Relaxed structures: KCuF3

The amount of Au in KCuF3 was varied, by putting it in place of one Cu atom in cells of 35 and 20 atoms. In each cell the atoms and the lattice relaxed.

KCuF3 (Pm-3m), relaxed in PBEsol (Quantum ESPRESSO):
{"group": "Pm-3m", "cell": {"a": 3.994}, "sites": [["Cu", "1b", 0.5, 0.5, 0.5], ["F", "3c", 0, 0.5, 0.5], ["K", "1a", 0, 0, 0]]}

Au substituting for Cu in KCuF3 (Pm-3m), 14.3% Au, relaxed in PBEsol (Quantum ESPRESSO):
{"group": "R-3", "cell": {"a": 15.158, "c": 7.02}, "sites": [["Au", "3a", 0, 0, 0], ["Cu", "18f", 0.0496, 0.8071, 0.6604], ["F", "9d", 0, 0.5, 0.5], ["F", "18f", 0.0234, 0.4036, 0.8347], ["F", "18f", 0.0264, 0.8982, 0.8189], ["F", "18f", 0.0713, 0.2171, 0.4988], ["K", "3b", 0, 0, 0.5], ["K", "18f", 0.0482, 0.8077, 0.1689]]}

Au substituting for Cu in KCuF3 (Pm-3m), 25% Au, relaxed in PBEsol (Quantum ESPRESSO):
{"group": "Im-3m", "cell": {"a": 8.204}, "sites": [["Au", "2a", 0, 0, 0], ["Cu", "6b", 0, 0, 0.5], ["F", "12d", 0, 0.25, 0.5], ["F", "12e", 0, 0, 0.2666], ["K", "8c", 0.25, 0.25, 0.25]]}
